Relaxed structures from a DFT study of these cases:
- an inhibitor layer of butyltrihydroxysilane (bound by Si(nBu)(OH)3 → SiC4H11O3* + ½ H2) on bare Mo(110)
- a full inhibitor layer of butyltrihydroxysilane (bound by Si(nBu)(OH)3 → SiC4H11O3* + ½ H2) on bare Mo(110)

They can include metastable forms and reference structures, such as a clean host or a free molecule. Learned potentials proposed many of the starting structures, and made any amorphous part.

A slab (C28H77Mo88O21Si7), relaxed in r2SCAN+rVV10 with the first 44 atoms held:
221
Lattice="12.9631 0 0 -6.1003 11.8623 0 0 0 27.5" pbc="T T F"
Mo 6.482 0 6
Mo 9.15 0.539 6
Mo 11.819 1.078 6
Mo 1.525 1.618 6
Mo 4.194 2.157 6
Mo 6.863 2.696 6
Mo 9.532 3.235 6
Mo -0.762 3.774 6
Mo 1.906 4.314 6
Mo 4.575 4.853 6
Mo 7.244 5.392 6
Mo -3.05 5.931 6
Mo -0.381 6.47 6
Mo 2.288 7.01 6
Mo 4.957 7.549 6
Mo 7.625 8.088 6
Mo -2.669 8.627 6
Mo 0 9.166 6
Mo 2.669 9.706 6
Mo 5.338 10.245 6
Mo -4.957 10.784 6
Mo -2.288 11.323 6
Mo 0 0 8.223
Mo 2.669 0.539 8.223
Mo 5.338 1.078 8.223
Mo 8.007 1.618 8.223
Mo 10.676 2.157 8.223
Mo 0.381 2.696 8.223
Mo 3.05 3.235 8.223
Mo 5.719 3.774 8.223
Mo 8.388 4.314 8.223
Mo -1.906 4.853 8.223
Mo 0.763 5.392 8.223
Mo 3.431 5.931 8.223
Mo 6.1 6.47 8.223
Mo 8.769 7.01 8.223
Mo -1.525 7.549 8.223
Mo 1.144 8.088 8.223
Mo 3.813 8.627 8.223
Mo 6.482 9.166 8.223
Mo -3.813 9.706 8.223
Mo -1.144 10.245 8.223
Mo 1.525 10.784 8.223
Mo 4.194 11.323 8.223
Mo 9.137 0.548 10.444
Mo 6.855 2.702 10.446
Mo 1.903 4.301 10.439
Mo 2.286 7.006 10.442
Mo 4.962 7.564 10.446
Mo 0.003 9.156 10.44
Mo 2.699 9.739 10.42
Mo 5.358 10.267 10.431
Mo -2.292 11.307 10.447
Mo 11.805 1.074 10.454
Mo 1.518 1.606 10.457
Mo 4.194 2.152 10.454
Mo 9.525 3.234 10.469
Mo -0.774 3.757 10.462
Mo 4.58 4.864 10.467
Mo 7.242 5.397 10.459
Mo -3.045 5.934 10.479
Mo -0.402 6.45 10.461
Mo 7.636 8.081 10.452
Mo -2.667 8.621 10.453
Mo -4.953 10.784 10.456
Mo 0.373 11.858 10.471
Mo 1.253 8.169 12.505
Mo 3.798 8.647 12.518
Mo 5.327 1.087 12.602
Mo 10.645 2.149 12.647
Mo 0.376 2.64 12.627
Mo 3.054 3.229 12.568
Mo 8.376 4.311 12.613
Mo 0.812 5.309 12.582
Mo 3.453 5.961 12.615
Mo 6.115 6.515 12.644
Mo 8.788 7.028 12.645
Mo 6.453 9.182 12.597
Mo -3.837 9.681 12.62
Mo 1.491 10.782 12.633
Mo 6.836 11.857 12.618
Mo 2.635 0.522 12.666
Mo 7.975 1.629 12.656
Mo 5.694 3.822 12.683
Mo -1.911 4.807 12.671
Mo -1.47 7.531 12.709
Mo -1.186 10.197 12.655
Mo 4.166 11.322 12.659
H 0.252 6.891 13.297
O 2.45 0.553 14.722
O -1.311 10.311 14.694
O 4.136 11.107 14.685
O 7.944 1.694 14.778
O 3.122 3.174 14.786
O 5.489 3.959 14.778
O -1.764 4.793 14.85
O 6.141 6.609 14.843
O -1.153 7.343 14.784
O 5.504 1.01 14.867
O 10.491 2.368 14.932
O 0.657 2.584 14.934
O 8.561 4.275 14.857
O 0.747 5.268 14.886
O 6.092 9.183 14.853
O -3.867 9.709 14.926
O 1.237 10.857 14.932
O 6.724 11.652 14.892
H 6.343 1.548 14.977
H 11.046 3.197 15.042
H 4.119 3.276 14.953
H 9.301 4.901 15.015
O 3.614 5.903 15.042
H 3.526 6.874 15.001
O 8.645 7.105 14.981
H -2.984 10.165 15.024
H 0.618 3.557 15.093
H 7.678 6.809 15.059
H 5.927 8.225 15.081
H -5.302 11.443 15.095
H 1.61 5.582 15.209
H 2.023 11.366 15.203
Si 2.161 1.973 15.39
Si 8.942 2.743 15.442
Si 5.218 5.411 15.436
Si -0.756 5.917 15.425
Si 5.488 10.645 15.403
Si -0.31 11.314 15.419
H -1.774 8.143 15.967
Si -3.916 8.391 15.958
H 0.536 8.007 16.658
O -2.468 8.329 16.663
H 11.258 1.056 17.188
C 2.403 1.922 17.227
C -0.448 6.15 17.244
H 1.637 6.768 17.222
H 6.872 8.453 17.226
C 5.182 10.743 17.235
C -0.581 11.308 17.247
C 8.824 2.9 17.284
H 9.363 5.007 17.333
C 5.399 5.254 17.281
H 4.103 10.57 17.344
H -1.672 11.41 17.342
H 3.489 1.807 17.358
C 0.652 7.219 17.415
C 7.939 8.494 17.439
H 7.755 3.018 17.505
H 2.242 4.07 17.488
H 6.486 5.226 17.453
H 1.963 1.01 17.647
H 6.011 1.522 17.57
H 5.036 4.261 17.58
H -0.154 5.22 17.74
H -1.365 6.499 17.721
H -0.354 10.319 17.658
H -4.986 10.624 17.736
C 11.638 0.251 17.83
H 12.727 0.375 17.83
H 9.129 1.971 17.776
H 10.671 3.93 17.756
H 4.98 7.33 17.788
H 5.671 9.958 17.811
C 9.592 4.084 17.882
H 7.295 0.418 18.014
C 6.206 0.551 18.045
C 1.921 3.15 17.999
H 0.824 3.169 17.999
H 8.177 7.579 18
H 1.673 9.695 18.129
H 3.678 6.221 18.155
C 4.77 6.323 18.176
C -4.66 9.73 18.277
H -3.57 9.803 18.352
H 2.771 8.459 18.73
C 0.677 7.885 18.786
C 1.793 8.919 18.89
H -0.297 8.358 18.958
H 10.028 0.515 19.236
C 11.122 0.44 19.253
H 11.561 2.565 19.33
C 2.428 3.187 19.436
H 3.525 3.213 19.424
C 9.274 4.305 19.358
C 5.75 0.615 19.497
H 4.659 0.726 19.518
H 8.21 4.555 19.453
H -2.936 6.34 19.454
C 5.269 6.236 19.615
H 6.36 6.348 19.607
H 0.789 7.126 19.567
H 6.638 9.601 19.647
H 2.157 5.313 19.723
C 7.721 9.75 19.69
H 6.176 2.72 19.793
H 5.25 11.409 19.844
C 11.73 1.664 19.925
H 2.155 2.251 19.937
H 9.408 3.363 19.9
H 1.813 9.408 19.867
H -0.152 1.543 20.033
H -1.775 5.122 19.968
H 5.072 5.226 19.995
C 10.129 5.393 19.992
H -0.133 11.521 19.985
H -5.087 10.747 20.118
C 1.887 4.376 20.216
H 4.818 8.283 20.175
H 7.489 1.652 20.277
C 6.401 1.758 20.263
H 0.796 4.34 20.277
H 8.131 7.691 20.263
C 4.654 7.268 20.547
H 3.574 7.126 20.639
C 8.334 8.705 20.613
H -3.543 8.821 20.67
H 11.313 1.838 20.919
H 9.851 5.57 21.033
H 2.28 4.41 21.234
H 6.054 1.804 21.298
H 5.084 7.207 21.549
H 7.932 8.787 21.624
